Relaxed structures: amorphous SiO2/HfO2 with an oxide layer of 75% Be and 25% Ba

Each slab has the added oxide between SiO2 below and HfO2 above. Learned potentials melted, quenched and relaxed it. DFT then relaxed only its middle, for up to 12 steps.

A slab (Ba2Be6Hf24O104Si24), relaxed in r2SCAN:
160
Lattice="10.5 0 0 0 10.5 0 0 0 28" pbc="T T F"
O 4.413 2.258 5.139
O 3.94 5.146 5.189
O 2.058 3.404 5.328
O 4.41 7.723 5.443
O 5.436 10.142 5.53
O 2.868 0.084 5.6
O 1.858 6.798 5.598
O 9.622 7.086 5.647
Si 3.628 3.621 5.673
O 0.536 1.276 5.836
O 7.02 7.79 5.805
Si 4.308 0.776 5.888
Si 3.434 6.524 5.925
O 0.703 9.109 6.017
Si 5.616 8.594 6.094
O 10.113 3.799 6.168
Si 0.883 2.815 6.257
O 7.891 5.193 6.278
Si 0.564 7.515 6.275
Si 1.424 10.497 6.336
Si 8.194 6.815 6.398
Si 8.693 3.921 6.942
O 8.135 2.381 6.99
O 3.928 3.719 7.262
O 4.317 1.161 7.479
O 3.536 6.479 7.535
O 5.439 8.671 7.711
O 1.507 2.741 7.773
O 0.491 7.145 7.871
O 1.609 0.13 7.958
O 6.822 0.281 8.007
O 8.406 7.182 7.979
Si 4.563 2.6 8.216
Si 7.302 1.797 8.274
O 6.127 2.892 8.314
O 8.848 4.271 8.502
Si 1.221 1.483 8.76
Si 9.74 7.282 8.918
Si 6.03 9.64 8.861
O 10.16 1.436 9.116
Si 3.477 6.843 9.09
O 2.649 8.209 9.571
O 7.85 1.784 9.819
O 4.155 2.574 9.764
O 7.031 8.863 9.78
O 3.119 5.475 9.883
O 10.011 6.005 9.927
O 4.802 7.377 9.947
O 4.752 10.017 9.852
Si 8.999 4.759 9.982
O 9.433 8.39 10.108
O 1.877 1.701 10.228
O 7.474 5.247 10.171
Si 9.347 1.937 10.425
Si 3.967 8.724 10.463
O 9.589 3.503 10.832
Si 3.174 2.286 11.002
Si 8.013 8.514 10.972
Si 3.704 5.278 11.384
O 5.287 5.374 11.624
Si 6.878 5.669 11.595
O 9.733 1.03 11.71
O 3.166 3.784 11.79
O 7.431 7.213 11.792
O 7.93 9.726 12.034
O 3.723 8.783 12.064
O 3.479 1.444 12.316
O 3.038 6.291 12.428
O 7.54 4.607 12.57
Si 8.782 0.34 12.871
Si 3.396 7.65 13.245
O 8.035 1.589 13.566
Hf 3.588 2.892 13.92
O 9.618 9.932 13.924
O 2.036 8.058 14.025
Hf 7.752 3.497 14.148
O 1.59 2.983 14.203
O 4.68 7.481 14.23
Ba 1.638 0.184 14.264
O 5.692 3.331 14.403
Be 0.659 4.225 14.358
Be 0.912 6.995 14.392
O 9.607 4.418 14.478
O 9.878 7.281 14.538
Be 9.057 8.602 14.539
O 1.395 5.573 14.684
O 7.529 5.94 14.817
Be 9.101 5.912 14.774
O 3.853 1.37 15.043
O 7.631 8.702 15.297
O 3.682 4.38 15.395
Hf 6.218 7.154 15.471
Be 2.441 5.208 15.733
O 7.481 3.614 16.186
Hf 5.351 3.746 16.391
Be 4 0.966 16.524
O 2.66 0.104 16.933
O 8.833 0.593 16.865
O 5.625 5.7 16.95
Hf 7.34 9.771 17.015
O 5.647 0.439 17.063
O 2.171 5.455 17.202
O 9.112 5.987 17.273
O 6.072 8.123 17.329
O 4.156 2.42 17.451
Hf 8.144 4.338 17.894
O 9.534 2.997 18.353
O 6.375 3.337 18.397
O 0.875 8.164 18.434
O 8.524 8.832 18.356
Ba 1.824 3.087 18.542
O 3.615 8.104 18.626
Hf 2.349 9.746 18.599
Hf 9.254 1.071 18.683
Hf 2.193 6.594 18.74
Hf 5.497 6.795 18.727
Hf 5.536 1.552 18.771
Hf 9.5 7.2 18.757
O 0.591 0.409 19.207
O 7.337 0.57 19.221
O 7.383 5.891 19.245
O 3.96 5.593 19.321
O 3.861 0.44 19.359
O 0.449 5.687 19.375
O 2.172 1.727 20.936
O 5.673 1.725 20.934
O 9.174 1.725 20.934
O 2.172 6.978 20.944
O 5.672 6.976 20.939
O 9.177 6.975 20.942
O 9.176 4.45 21.134
O 2.175 4.452 21.136
O 5.673 4.451 21.135
O 2.175 9.7 21.133
O 5.675 9.699 21.131
O 9.178 9.698 21.134
Hf 0.426 0.315 21.421
Hf 3.925 0.315 21.419
Hf 7.427 0.313 21.418
Hf 0.425 5.566 21.428
Hf 3.924 5.566 21.427
Hf 7.426 5.564 21.425
Hf 2.174 2.978 22.522
Hf 5.674 2.976 22.52
Hf 9.175 2.976 22.52
Hf 2.175 8.231 22.526
Hf 5.675 8.229 22.523
Hf 9.177 8.228 22.525
O 0.422 1.682 22.893
O 3.927 1.683 22.89
O 7.425 1.684 22.888
O 3.923 4.124 22.95
O 7.425 4.124 22.948
O 0.423 6.933 22.902
O 3.93 6.935 22.899
O 7.422 6.936 22.893
O 0.427 9.375 22.949
O 3.924 9.377 22.946
O 7.426 9.376 22.945
O 0.425 4.123 22.95

A slab (Ba2Be6Hf24O104Si24), relaxed in r2SCAN:
160
Lattice="10.5 0 0 0 10.5 0 0 0 28" pbc="T T F"
O 0.461 9.756 5.075
O 0.655 1.933 5.18
O 9.621 7.134 5.27
O 3.019 0.403 5.507
O 9.746 4.379 5.574
Si 1.363 0.512 5.684
Si 9.87 8.713 5.768
O 8.379 9.39 5.758
Si 10.28 2.947 6.165
Si 9.252 5.818 6.218
O 5.738 10.232 6.187
O 7.651 5.815 6.623
O 3.642 8.702 6.625
Si 4.124 10.233 6.565
O 8.962 2.128 6.703
O 4.944 6.432 6.701
Si 7.14 9.61 6.815
O 2.16 6.698 7.164
O 0.056 8.493 7.221
O 1.25 0.537 7.3
Si 3.674 7.267 7.336
Si 6.43 6.566 7.415
O 0.745 3.134 7.48
O 6.796 8.162 7.479
O 10.139 5.967 7.574
Si 0.728 7.141 7.816
O 7.773 0.113 7.928
O 4.055 0.388 8.058
Si 8.644 1.46 8.155
Si 0.999 1.764 8.337
O 6.143 5.999 8.937
O 3.961 7.389 8.931
O 10.034 1.336 8.976
O 7.665 2.379 9.047
O 2.153 1.672 9.426
O 0.821 7.404 9.383
Si 3.58 0.881 9.594
Si 5.007 6.603 9.953
O 4.47 2.096 10.249
Si 7.526 3.027 10.515
O 6.231 4.043 10.558
O 3.766 10.146 10.586
O 3.927 5.664 10.756
Si 0.255 7.208 10.876
Ba 6.521 9.847 10.9
O 8.951 3.533 11.034
O 9.699 5.998 10.983
O 6.083 7.215 11.027
Si 5.317 2.909 11.356
O 10.155 8.619 11.427
O 6.726 1.972 11.53
O 1.482 6.71 11.745
O 3.708 7.96 11.727
Si 3.049 6.481 11.905
Si 9.146 4.852 11.986
O 1.79 10.067 12.049
Be 6.444 6.125 12.09
Si 3.304 9.462 12.309
O 7.676 5.321 12.454
Si 0.347 9.599 12.568
O 4.633 3.502 12.666
O 9.842 0.337 12.906
O 4.6 10.368 12.921
O 3.039 5.537 13.211
O 7.378 9.967 13.179
O 5.513 5.972 13.278
O 9.711 4.568 13.47
Si 4.438 4.831 13.646
Si 8.531 0.283 13.896
O 0.521 8.759 13.931
O 3.086 8.783 13.88
Be 8.189 5.469 14.049
O 2.971 1.362 14.186
O 8.408 6.992 14.225
Si 4.415 0.679 14.382
O 8.216 1.809 14.442
O 5.603 1.692 14.497
Ba 5.954 8.211 14.56
O 0.839 2.691 14.764
O 4.419 4.641 15.229
Hf 9.652 8.046 15.23
Be 6.821 1.911 15.279
Hf 9.553 3.282 15.263
O 7.835 4.577 15.312
O 8.829 9.94 15.308
Si 1.926 1.699 15.373
Hf 2.248 8.874 15.645
O 4.325 10.205 15.75
O 1.341 0.27 15.93
O 0.833 7.64 16.228
O 2.714 2.336 16.624
O 3.538 7.425 16.629
O 6.891 1.665 16.8
O 9.576 1.827 16.822
O 9.827 4.383 16.945
O 6.329 6.74 16.878
O 8.952 7.128 16.9
O 6.625 9.505 16.904
Hf 4.573 5.594 16.959
Be 5.152 9.973 17.071
Hf 7.917 5.312 17.274
Hf 8.34 0.125 17.38
Be 1.055 0.085 17.637
O 5.982 4.3 17.607
O 10.186 9.742 17.715
O 2.173 9.489 17.83
O 3.081 4.759 17.997
Hf 6.475 2.619 18.529
Hf 2.75 2.734 18.519
Hf 9.887 2.905 18.511
Be 1.684 5.255 18.488
Hf 9.848 7.911 18.508
Hf 6.486 8.041 18.492
O 4.78 9.286 18.453
Hf 3.168 8.042 18.581
O 1.146 1.356 18.794
O 8.136 3.89 18.754
O 8.166 9.122 18.848
O 4.609 1.859 18.934
O 1.239 6.713 18.93
O 8.175 1.358 19.032
O 1.053 3.952 18.953
O 4.75 6.692 18.998
O 8.113 6.587 19.053
O 2.905 2.594 20.666
O 6.407 2.595 20.667
O 9.908 2.593 20.669
O 2.909 7.844 20.664
O 6.411 7.846 20.664
O 9.911 7.846 20.663
O 2.908 0.067 20.859
O 6.41 0.069 20.861
O 9.908 0.066 20.863
O 2.909 5.318 20.862
O 6.406 5.317 20.861
O 9.905 5.317 20.863
Hf 4.659 1.182 21.149
Hf 1.157 6.431 21.147
Hf 4.658 6.433 21.148
Hf 8.155 6.431 21.149
Hf 1.157 1.181 21.151
Hf 8.159 1.183 21.152
Hf 2.908 9.095 22.249
Hf 6.409 9.096 22.249
Hf 2.907 3.845 22.251
Hf 6.405 3.845 22.251
Hf 9.906 3.845 22.253
Hf 9.908 9.093 22.25
O 1.158 2.55 22.624
O 4.657 2.549 22.621
O 8.159 2.55 22.624
O 1.157 7.8 22.618
O 4.66 7.801 22.619
O 8.158 7.8 22.62
O 1.157 4.991 22.674
O 4.657 4.991 22.676
O 8.154 4.991 22.677
O 1.158 10.241 22.677
O 4.657 10.241 22.673
O 8.157 10.242 22.678

A slab (Ba2Be6Hf24O104Si24), relaxed in r2SCAN:
160
Lattice="10.5 0 0 0 10.5 0 0 0 28" pbc="T T F"
O 3.448 8.718 5.098
O 6.03 9.548 5.227
O 0.634 7.739 5.252
O 8.596 8.468 5.586
O 4.009 0.845 5.694
Si 2.166 7.961 5.823
Si 4.506 9.771 5.809
O 7.993 0.663 5.859
O 9.42 3.087 5.977
O 2.666 6.396 6.05
Si 7.485 9.611 6
O 9.349 5.873 6.069
Si 9.773 7.464 6.142
O 10.472 0.589 6.243
O 3.148 3.468 6.161
Si 9.185 1.55 6.537
Si 3.411 1.947 6.756
Si 9.834 4.478 6.783
Si 2.521 4.906 6.758
O 0.948 4.583 6.931
O 1.863 9.152 6.938
Si 1.078 0.036 7.299
O 2.069 1.305 7.415
O 4.611 9.432 7.406
O 7.209 9.273 7.563
O 10.144 7.732 7.719
O 8.902 1.745 8.137
O 4.399 2.02 8.054
O 3.348 5.159 8.115
O 9.188 4.302 8.271
Si 5.838 8.989 8.361
O 0.243 10.16 8.639
O 5.655 7.423 8.749
Si 10.213 8.696 9.116
Si 9.36 2.858 9.233
Be 8.589 5.342 9.441
Si 4.206 2.226 9.644
Si 3.106 4.99 9.709
O 6.959 5.211 9.656
O 5.816 9.643 9.834
O 3.131 3.392 9.934
O 0.244 2.974 9.986
Si 5.812 6.423 9.985
O 8.89 9.026 10.012
O 5.66 2.761 10.107
O 1.729 5.697 10.057
O 0.72 7.966 10.127
O 8.189 3.097 10.283
O 4.474 5.625 10.342
O 9.57 5.971 10.279
O 3.762 0.902 10.415
Si 6.768 3.771 10.602
Si 0.505 6.491 10.802
O 6.41 7.33 11.16
Si 6.021 8.936 11.3
O 1.526 1.49 11.577
Si 0.86 2.951 11.596
Si 8.808 9.386 11.643
Si 2.83 0.589 11.738
O 2.386 9.521 11.766
O 9.487 0.329 11.946
O 7.242 9.668 11.995
O 1.782 4.13 12.101
O 6.599 4.268 12.085
O 4.77 8.925 12.265
O 0.548 6.379 12.433
O 10.046 2.801 12.546
O 2.98 6.907 12.509
O 9.312 8.21 12.554
Si 3.243 8.444 12.669
Be 1.997 5.58 12.886
Si 9.21 1.496 13.038
O 3.615 0.983 13.079
O 7.643 1.997 13.145
Be 6.73 3.219 13.176
Be 10.142 7.273 13.394
O 3.194 9.078 14.204
Be 3.962 10.477 14.196
O 2.41 5.149 14.363
Ba 7.32 6.022 14.532
O 9.404 1.146 14.605
O 6.347 3.545 14.589
O 9.78 7.097 14.885
Ba 3.798 2.941 15.017
O 4.721 0.509 15.342
Hf 7.84 2.339 15.37
O 4.266 6.921 15.48
O 8.926 4.008 15.613
Si 2.87 6.023 15.602
Be 3.174 8.342 15.592
O 1.919 7.311 15.923
Hf 10.35 7.567 16.708
O 6.566 1.741 16.846
O 3.08 5.069 16.91
O 6.427 5.888 16.934
O 3.74 9.036 16.902
O 9.039 9.24 16.872
O 1.028 2.021 17.02
O 1.033 9.294 17.034
O 8.996 1.948 17.101
Hf 10.23 3.691 17.139
O 0.417 5.577 17.207
O 6.272 9.032 17.163
Hf 4.963 0.378 17.305
Hf 10.205 0.31 17.449
O 3.906 2.183 17.447
Hf 5.117 7.389 17.389
O 8.77 7.11 18.144
Hf 2.026 5.695 18.544
Hf 2.393 9.004 18.539
Hf 7.768 8.975 18.505
Hf 2.364 1.913 18.586
Hf 7.545 2.043 18.627
O 8.886 3.979 18.557
Hf 7.493 5.499 18.597
O 3.529 7.173 18.64
O 3.515 0.157 18.82
O 8.817 0.242 18.912
O 6.277 0.396 19.042
O 1.324 3.778 18.98
O 0.999 7.402 18.998
O 1.015 0.313 19.06
O 6.392 3.761 19.078
O 6.337 7.291 19.105
O 2.234 2.062 20.71
O 7.484 2.052 20.712
O 2.236 5.55 20.705
O 7.485 5.554 20.708
O 7.486 9.048 20.711
O 2.236 9.053 20.71
O 4.958 2.051 20.904
O 10.207 2.056 20.902
O 4.96 5.551 20.901
O 10.21 5.554 20.898
O 4.96 9.05 20.902
O 10.212 9.057 20.904
Hf 0.824 0.307 21.194
Hf 6.075 0.301 21.195
Hf 0.827 3.805 21.192
Hf 6.075 3.803 21.194
Hf 0.827 7.303 21.189
Hf 6.078 7.301 21.195
Hf 3.49 2.053 22.293
Hf 8.74 2.054 22.294
Hf 3.491 5.551 22.29
Hf 8.743 5.552 22.292
Hf 3.491 9.05 22.292
Hf 8.742 9.051 22.293
O 2.198 0.309 22.664
O 4.638 0.3 22.717
O 7.447 0.302 22.664
O 9.888 0.304 22.72
O 2.199 3.809 22.667
O 4.64 3.802 22.718
O 7.45 3.806 22.664
O 9.891 3.804 22.717
O 2.2 7.302 22.661
O 4.64 7.301 22.718
O 7.45 7.303 22.668
O 9.892 7.302 22.714

A slab (Ba2Be6Hf24O104Si24), relaxed in r2SCAN:
160
Lattice="10.5 0 0 0 10.5 0 0 0 28" pbc="T T F"
O 6.463 9.793 5.215
O 0.962 0.732 5.268
O 8.982 10.395 5.275
O 3.79 0.089 5.496
O 9.45 2.54 5.516
O 8.366 7.775 5.452
O 7.145 3.904 5.595
O 9.337 5.275 5.825
Si 7.912 9.303 5.793
Si 9.97 1.032 5.876
O 4.889 5.607 5.899
O 4.597 8.189 5.943
Si 2.286 0.317 6.132
O 4.737 3.018 6.139
Si 5.062 9.721 6.053
Si 8.681 3.822 6.163
Si 5.747 4.28 6.33
Si 9.066 6.73 6.507
Si 4.341 6.861 6.804
O 0.046 7.358 6.837
O 1.889 9.407 6.844
O 2.49 1.681 7.006
O 2.732 6.909 7.149
Si 3.699 2.698 7.328
Si 1.471 7.931 7.401
O 7.829 9.237 7.427
O 9.979 0.842 7.492
O 5.452 10.163 7.592
O 8.748 3.639 7.783
O 8.011 6.479 7.767
O 3.157 4.156 7.869
O 6.177 4.528 7.881
O 5.326 6.929 8.113
O 4.516 2.015 8.547
O 0.675 4.201 8.507
Si 6.609 5.971 8.488
Si 6.807 9.943 8.482
O 7.558 0.925 8.641
Si 9.147 1.061 8.858
O 1.328 8.021 9.011
Si 9.7 3.867 9.073
Si 2.2 4.174 9.158
O 9.675 2.346 9.714
Si 3.711 1.558 9.888
O 9.217 7.676 9.932
O 9.553 10.396 9.905
O 6.405 9.636 10.037
O 2.759 0.337 10.15
O 2.612 2.843 10.063
O 6.642 5.772 10.088
O 9.308 4.926 10.17
O 2.394 5.377 10.162
Be 9.648 6.338 10.553
Si 1.509 7.813 10.582
Si 9.633 9.005 10.648
O 5.031 1.421 10.901
O 3.016 7.875 11.059
Si 5.776 0.056 11.297
Be 1.449 5.282 11.339
O 0.606 6.591 11.275
O 0.648 9.048 11.31
Si 6.511 6.036 11.661
Ba 1.086 1.413 11.787
O 5.366 7.155 11.914
O 8.656 9.057 11.974
O 4.762 9.611 12.111
O 7.936 6.527 12.245
Si 4.109 8.141 12.194
O 6.97 0.447 12.368
O 1.294 4.235 12.423
O 6.081 4.84 12.705
Be 7.991 7.891 12.735
Si 8.143 10.168 13.143
O 3.37 7.941 13.623
O 9.454 0.327 13.669
O 2.597 0.404 14.023
O 3.795 4.957 14.014
O 7.518 8.775 13.962
Si 5.364 5.2 14.101
Hf 1.872 4.558 14.214
Ba 0.875 9.058 14.41
O 5.55 6.841 14.666
O 4.78 1.942 14.788
Si 3.914 0.572 14.871
Be 4.212 8.106 14.886
O 0.929 6.112 14.964
Be 6.687 7.971 14.994
O 4.846 9.655 15.012
O 1.187 3.033 15.213
O 6.011 4.555 15.477
O 9.036 7.568 16.347
O 8.91 1.272 16.426
O 3.872 7.752 16.485
O 6.494 8.062 16.529
O 3.657 0.654 16.571
Hf 5.235 2.747 16.605
Hf 0.014 2.393 16.689
O 9.691 4.419 16.731
O 3.935 4.471 16.715
Hf 0.048 6.362 16.727
Hf 5.28 6.139 16.869
O 0.886 0.541 17.013
O 6.236 0.962 16.959
O 0.995 8.258 16.977
Hf 5.358 9.707 17.101
O 6.856 3.206 17.717
Be 0.443 9.649 17.779
O 1.649 5.993 18.027
O 6.938 6.04 17.979
Hf 7.992 0.92 18.077
O 1.544 2.775 18.106
Hf 8.079 7.921 18.052
Hf 2.506 0.878 18.227
Hf 8.297 4.437 18.188
Hf 2.619 7.906 18.192
Hf 2.773 4.338 18.286
O 6.934 9.6 18.42
O 4.118 2.582 18.524
O 9.455 9.657 18.466
O 9.342 2.596 18.642
O 4.178 6.204 18.626
O 9.427 6.266 18.637
O 4.105 9.554 18.625
O 1.647 9.627 18.845
O 3.017 0.897 20.287
O 8.27 0.903 20.273
O 3.017 4.387 20.294
O 8.27 4.399 20.273
O 3.02 7.885 20.286
O 8.272 7.897 20.27
O 0.295 0.899 20.482
O 5.54 0.899 20.47
O 0.295 4.397 20.485
O 5.542 4.397 20.476
O 0.298 7.9 20.477
O 5.544 7.895 20.466
Hf 4.422 2.647 20.772
Hf 9.679 2.649 20.765
Hf 4.425 6.145 20.771
Hf 9.681 6.149 20.761
Hf 4.427 9.646 20.764
Hf 9.682 9.649 20.762
Hf 1.762 0.895 21.873
Hf 7.011 0.9 21.855
Hf 1.76 4.394 21.878
Hf 7.014 4.4 21.858
Hf 1.762 7.894 21.871
Hf 7.013 7.899 21.853
O 8.301 2.653 22.23
O 3.053 6.144 22.246
O 8.302 6.153 22.225
O 3.054 9.641 22.234
O 8.301 9.65 22.223
O 0.61 2.646 22.302
O 3.053 2.64 22.251
O 5.862 2.649 22.292
O 0.61 6.149 22.298
O 5.862 6.152 22.292
O 0.611 9.647 22.299
O 5.862 9.649 22.285

A slab (Ba2Be6Hf24O104Si24), relaxed in r2SCAN:
160
Lattice="10.5 0 0 0 10.5 0 0 0 28" pbc="T T F"
O 3.967 4.629 5.067
O 3.258 1.998 5.302
O 1.226 3.705 5.358
O 4.621 7.228 5.4
Si 2.859 3.557 5.662
O 6.643 5.344 5.73
Si 5.016 5.669 5.814
O 9.648 1.973 6.131
O 9.304 4.615 6.11
O 6.356 9.007 6.064
O 3.869 9.921 6.119
O 8.404 7.239 6.168
Si 10.417 3.417 6.341
Si 4.815 8.59 6.334
O 8.76 9.915 6.292
Si 3.644 0.997 6.549
Si 8.084 5.656 6.495
Si 7.81 8.662 6.697
Si 8.967 0.831 7.079
O 5.014 1.647 7.138
O 2.965 3.715 7.274
O 4.716 5.544 7.392
O 7.546 1.38 7.637
O 2.458 1.23 7.691
O 0.539 3.223 7.86
O 4.599 8.04 7.863
O 2.336 6.853 8.047
O 8.011 5.58 8.123
Si 2.073 2.758 8.226
Si 6.07 1.26 8.285
Si 3.93 6.607 8.29
O 7.625 8.585 8.33
O 9.85 0.458 8.374
O 5.637 10.237 8.653
O 10.43 6.488 8.847
O 0.984 8.976 8.939
Si 1.237 7.371 9.114
Si 8.976 6.019 9.408
Si 6.509 9.114 9.414
Si 0.175 10.223 9.533
O 5.994 2.099 9.643
O 2.358 3.161 9.734
O 4.039 6.041 9.794
O 0.833 0.961 10.326
O 5.579 8.111 10.257
O 9.178 4.796 10.418
O 8.485 7.24 10.397
O 1.759 7.033 10.619
O 7.502 9.693 10.579
O 10.029 9.396 10.814
Si 3.098 6.253 11.105
Si 8.609 8.661 11.134
Si 5.71 2.416 11.214
Si 2.771 3.235 11.294
O 6.251 3.924 11.378
O 4.12 2.422 11.484
Si 0.351 1.66 11.731
O 9.593 2.678 11.723
O 2.838 4.794 11.75
Si 5.41 7.759 11.85
Si 9.409 4.301 11.957
O 3.894 7.225 12.122
O 6.272 1.258 12.209
O 1.658 2.494 12.198
O 6.447 6.564 12.166
Si 6.532 4.965 12.62
O 8.832 8.699 12.736
O 5.62 9.121 12.674
Be 10.354 9.52 12.684
O 10.467 0.546 12.808
O 0.153 4.864 12.766
O 8.127 4.666 12.891
Si 5.941 0.107 13.351
O 0.812 8.816 13.649
O 5.572 4.714 13.818
Be 1.222 4.799 13.847
Be 8.227 9.178 14.111
O 4.669 0.533 14.219
O 7.27 10.331 14.238
O 1.712 6.184 14.355
Be 1.961 9.393 14.478
O 1.474 3.76 14.944
Ba 10.234 1.867 15.017
Hf 0.346 7.466 15.2
Be 2.837 6.73 15.263
O 9.118 8.672 15.282
O 2.191 0.143 15.351
Be 3.721 0.588 15.371
O 2.344 8.206 15.447
Ba 5.666 4.374 16.182
O 3.401 5.936 16.437
O 0.047 5.836 16.684
Hf 2.036 4.358 16.772
O 4.191 0.449 16.869
O 7.772 2.988 16.99
O 3.49 3.064 16.961
O 7.716 5.718 16.985
O 7.141 8.308 17.146
O 0.448 8.382 17.054
O 0.325 3.226 17.236
Hf 8.949 9.371 17.229
Hf 2.282 9.53 17.281
O 10.238 0.451 17.418
O 3.975 8.461 17.369
O 7.518 0.264 17.542
Hf 9.107 4.444 17.55
Hf 5.678 9.659 17.697
O 5.474 5.87 18.509
O 2.169 0.577 18.554
Hf 3.854 1.877 18.559
Hf 7.2 1.947 18.629
O 2.001 5.735 18.559
Hf 3.779 6.832 18.572
Hf 7.239 6.846 18.581
Hf 0.501 1.834 18.691
Hf 0.37 6.93 18.652
O 5.51 0.61 19.019
O 5.576 3.087 19.01
O 9.121 8.351 18.98
O 9.094 2.859 19.142
O 9.186 5.732 19.071
O 2.025 8.296 19.06
O 2.123 3.021 19.153
O 5.653 8.316 19.197
O 0.339 1.874 20.756
O 3.843 1.874 20.76
O 7.34 1.876 20.759
O 0.341 7.123 20.756
O 3.843 7.125 20.759
O 7.336 7.125 20.761
O 0.343 4.399 20.951
O 3.844 4.401 20.952
O 7.338 4.402 20.953
O 0.341 9.651 20.951
O 3.844 9.651 20.952
O 7.339 9.653 20.951
Hf 2.093 3.285 21.239
Hf 5.591 3.284 21.243
Hf 9.09 3.286 21.241
Hf 2.091 8.537 21.238
Hf 5.591 8.534 21.241
Hf 9.09 8.537 21.24
Hf 0.342 0.624 22.34
Hf 3.844 0.62 22.343
Hf 7.342 0.622 22.343
Hf 0.342 5.871 22.34
Hf 3.843 5.871 22.343
Hf 7.34 5.87 22.345
O 2.087 1.917 22.713
O 5.595 1.915 22.719
O 9.093 1.915 22.715
O 2.088 7.165 22.709
O 5.591 7.164 22.717
O 9.093 7.162 22.71
O 2.094 4.723 22.766
O 5.59 4.721 22.774
O 9.091 4.721 22.767
O 2.094 9.975 22.764
O 5.592 9.972 22.77
O 9.09 9.973 22.766

A slab (Ba2Be6Hf24O104Si24), relaxed in r2SCAN:
160
Lattice="10.5 0 0 0 10.5 0 0 0 28" pbc="T T F"
O 2.502 4.258 5.049
O 5.231 5.897 5.271
O 10.445 3.09 5.467
Si 3.899 4.96 5.698
O 7.493 2.953 5.893
O 7.966 6.501 5.928
O 4.702 3.563 6.026
Si 1.437 3.488 6.062
Si 9.06 3.06 6.407
Si 6.396 6.218 6.415
O 0.376 6.528 6.44
O 2.119 2.193 6.726
O 3.147 6.063 6.671
Si 6.14 3.351 6.775
Si 9.309 6.097 6.81
O 9.16 4.525 7.052
O 5.918 7.503 7.271
O 9.197 1.808 7.441
O 1.319 4.409 7.422
O 6.425 4.864 7.352
Si 1.668 5.991 7.361
O 5.834 2.175 7.845
O 5.696 10.062 8.009
O 3.481 0.656 8.091
Si 2.323 1.757 8.278
O 9.209 6.753 8.259
Si 6.169 8.598 8.43
Si 5.029 0.92 8.509
O 7.749 8.847 8.621
O 0.892 1.212 8.8
O 1.892 6.64 8.841
Si 9.854 1.72 8.923
O 2.887 2.745 9.464
Si 8.737 7.655 9.469
O 9.678 3.36 9.622
O 5.553 7.908 9.767
O 8.999 0.765 9.868
O 10.228 8.107 9.975
O 4.932 1.251 10.114
Si 0.957 7.032 10.122
O 8.383 6.158 10.323
Si 9.432 4.829 10.466
O 0.397 5.564 10.592
Si 3.716 2.138 10.751
O 1.971 7.777 11.097
Si 5.421 7.254 11.236
O 4.975 5.7 11.308
O 8.262 9.227 11.345
Si 8.659 0.375 11.419
O 2.637 1.298 11.659
O 4.174 3.338 11.722
O 7.274 0.98 11.977
O 9.172 4.278 11.982
O 4.4 8.226 12.021
O 6.772 7.271 12.097
O 6.73 3.788 12.207
Si 5.26 4.406 12.246
O 9.863 0.703 12.415
Si 2.829 8.071 12.412
Be 6.131 0.327 12.69
Si 7.692 8.451 12.67
Ba 0.682 2.932 12.922
O 4.708 0.672 12.998
O 2.48 9.527 13.043
Si 3.133 0.521 13.056
Si 8.049 4.026 13.161
O 2.696 6.843 13.395
O 6.598 9.466 13.482
O 8.857 8.014 13.626
O 5.088 4.701 13.882
O 7.751 5.418 13.977
O 8.602 2.913 14.163
O 2.378 1.232 14.316
O 10.348 5.883 14.373
Be 8.97 6.621 14.419
Be 5.391 8.88 14.373
O 2.561 4.279 14.506
Ba 8.886 0.308 14.793
Hf 1.618 6.163 14.917
Si 4.059 4.195 15.082
O 5.536 7.567 15.148
O 4.294 9.543 15.247
Be 2.804 2.124 15.48
Hf 6.493 5.885 15.525
O 4.351 2.629 15.55
O 1.846 8.133 15.64
Be 2.813 9.356 15.614
O 8.179 6.969 15.818
O 4.506 5.156 16.284
O 2.041 2.665 16.647
Be 5.215 2.045 16.749
O 6.73 1.748 16.863
O 7.096 4.496 16.948
O 1.849 5.692 16.853
Hf 4.919 8.494 17.019
O 9.712 9.567 17.023
O 10.061 1.711 17.095
O 6.719 9.522 17.059
O 2.868 9.755 17.176
Hf 8.346 2.899 17.445
O 10.158 4.02 17.353
O 10.263 7.142 17.484
Hf 8.376 8.004 17.522
O 6.261 6.981 17.568
Si 0.851 2.772 17.705
Hf 1.614 7.933 17.687
O 3.585 7.26 17.939
O 4.616 1.409 18.053
Hf 3.033 5.332 18.41
Hf 9.989 0.181 18.604
Hf 6.555 0.338 18.552
O 1.272 1.402 18.713
Hf 6.678 5.392 18.748
Hf 10.241 5.559 18.717
Hf 3.051 0.396 18.807
O 8.287 1.36 18.822
O 8.399 6.491 18.922
O 1.416 3.896 18.957
O 4.85 9.56 19.024
O 8.236 4.001 19.127
O 4.84 4.534 19.068
O 1.258 9.393 19.102
O 8.269 9.388 19.133
O 1.487 6.43 19.218
O 3.072 2.409 20.714
O 6.574 2.412 20.713
O 10.075 2.409 20.713
O 3.074 7.66 20.716
O 6.577 7.66 20.715
O 10.076 7.66 20.715
O 3.079 4.936 20.91
O 6.58 4.938 20.907
O 10.081 4.936 20.91
O 3.078 10.185 20.91
O 6.579 10.186 20.907
O 10.079 10.185 20.909
Hf 1.329 3.821 21.199
Hf 4.829 3.822 21.197
Hf 8.329 3.823 21.197
Hf 1.328 9.072 21.201
Hf 4.828 9.073 21.199
Hf 8.328 9.072 21.2
Hf 3.079 1.158 22.298
Hf 6.58 1.159 22.296
Hf 10.079 1.158 22.297
Hf 3.081 6.406 22.3
Hf 6.581 6.407 22.299
Hf 10.081 6.407 22.3
O 1.33 0.01 22.724
O 4.831 0.011 22.722
O 8.329 0.01 22.723
O 1.325 2.451 22.672
O 4.826 2.452 22.668
O 8.326 2.452 22.669
O 1.332 5.259 22.725
O 4.832 5.261 22.723
O 8.33 5.261 22.723
O 1.326 7.701 22.675
O 4.827 7.702 22.671
O 8.329 7.702 22.673
